Relaxed structures: β-Al0.25In0.25Ga1.5O3/β-Al0.5In0.5GaO3 on β-Al0.5In0.5GaO3(001)

Each layer is strained to the substrate's lattice, and an alloy is one ordered cell. In a superlattice, the layers' middles were held while the interfaces relaxed.

Bulk beta-Al0.25In0.25Ga1.5O3, strained in its (001) plane (Al0.25In0.25Ga1.5O3), relaxed in r2SCAN:
{"group": "Pm", "cell": {"a": 5.816, "b": 3.1, "c": 12.499, "beta": 103.38}, "sites": [["Al", "1b", 0.8419, 0.5, 0.1582], ["Ga", "1a", 0.2924, 0, 0.0941], ["Ga", "1a", 0.66, 0, 0.3346], ["Ga", "1a", 0.7009, 0, 0.9226], ["Ga", "1b", 0.1477, 0.5, 0.8516], ["Ga", "1b", 0.2039, 0.5, 0.3977], ["Ga", "1b", 0.7999, 0.5, 0.58], ["In", "1a", 0.3428, 0, 0.6584], ["O", "1a", 0.0404, 0, 0.161], ["O", "1a", 0.2379, 0, 0.4803], ["O", "1a", 0.3876, 0, 0.8395], ["O", "1a", 0.6125, 0, 0.1712], ["O", "1a", 0.7695, 0, 0.496], ["O", "1a", 0.9439, 0, 0.85], ["O", "1b", 0.0943, 0.5, 0.6793], ["O", "1b", 0.2582, 0.5, 0.0111], ["O", "1b", 0.4538, 0.5, 0.3309], ["O", "1b", 0.5817, 0.5, 0.662], ["O", "1b", 0.7395, 0.5, 0.0059], ["O", "1b", 0.8911, 0.5, 0.3156]]}

A superlattice of the two layers (8 Al, 24 Ga, 8 In and 60 O atoms), relaxed in r2SCAN:
100
Lattice="12.506 0 0 0 3.1 0 5.8159 0 28.4903" pbc="T T T"
O 8.29 1.55 0.519
O 1.78 0 0.635
Ga 11.207 0 1.189
Ga 4.724 1.55 1.162
O 5.715 0 1.377
O 12.178 1.55 1.489
Al 1.512 1.55 1.743
In 7.83 0 1.822
O 3.344 1.55 2.403
O 9.903 0 2.563
O 1.366 0 3.144
O 7.704 1.55 3.327
Ga 3.242 0 3.81
Ga 9.715 1.55 3.978
O 5.208 0 4.1
O 11.627 1.55 4.275
Ga 6.193 1.55 4.412
Ga 12.593 0 4.534
O 2.946 1.55 4.96
O 9.399 0 5.124
O 6.81 1.55 6.109
O 12.995 0 6.337
Ga 3.35 1.55 6.751
Ga 9.877 0 6.909
O 4.318 0 7.026
O 10.858 1.55 7.162
In 6.445 0 7.44
Al 12.694 1.55 7.443
O 2.01 1.55 8.056
O 8.525 0 8.21
O 12.527 0 8.814
O 6.34 1.55 8.963
Ga 14.414 0 9.47
Ga 8.333 1.55 9.636
O 3.855 0 9.763
O 10.261 1.55 9.913
Ga 4.838 1.55 10.068
Ga 11.224 0 10.175
O 14.114 1.55 10.613
O 8.013 0 10.772
O 5.422 1.55 11.784
O 11.602 0 11.974
Ga 14.55 1.55 12.381
Ga 8.487 0 12.561
O 2.982 0 12.745
O 9.46 1.55 12.777
In 5.128 0 13.13
Al 11.279 1.55 13.062
O 13.148 1.55 13.608
O 7.188 0 13.905
O 11.067 0 14.427
O 5.134 1.55 14.673
In 13.147 0 15.134
Al 6.994 1.55 15.305
O 15.261 0 15.549
O 8.825 1.55 15.553
Ga 9.801 0 15.824
Ga 3.713 1.55 15.863
O 6.705 0 16.399
O 12.705 1.55 16.443
O 10.196 0 17.631
O 4.236 1.55 17.587
Ga 7.104 0 18.219
Ga 13.227 1.55 18.164
O 14.184 0 18.483
O 8.078 1.55 18.466
Al 9.901 1.55 18.723
In 16.313 0 18.907
O 11.784 1.55 19.321
O 5.867 0 19.638
O 9.713 0 20.119
O 16.303 1.55 20.436
In 11.773 0 20.851
Al 5.679 1.55 21.035
O 13.903 0 21.275
O 7.503 1.55 21.292
Ga 8.474 0 21.547
Ga 14.862 1.55 21.604
O 5.389 0 22.135
O 11.37 1.55 22.176
O 15.401 1.55 23.323
O 8.875 0 23.363
Ga 11.908 1.55 23.895
Ga 5.79 0 23.952
O 12.876 0 24.204
O 6.76 1.55 24.204
Al 8.586 1.55 24.468
In 15.001 0 24.646
O 10.47 1.55 25.067
O 17.067 0 25.382
O 8.395 0 25.854
O 15 1.55 26.168
In 10.446 0 26.607
Al 16.89 1.55 26.77
O 12.581 0 26.975
O 6.209 1.55 27.05
Ga 7.184 0 27.305
Ga 13.537 1.55 27.307
O 16.612 0 27.873
O 9.996 1.55 27.921
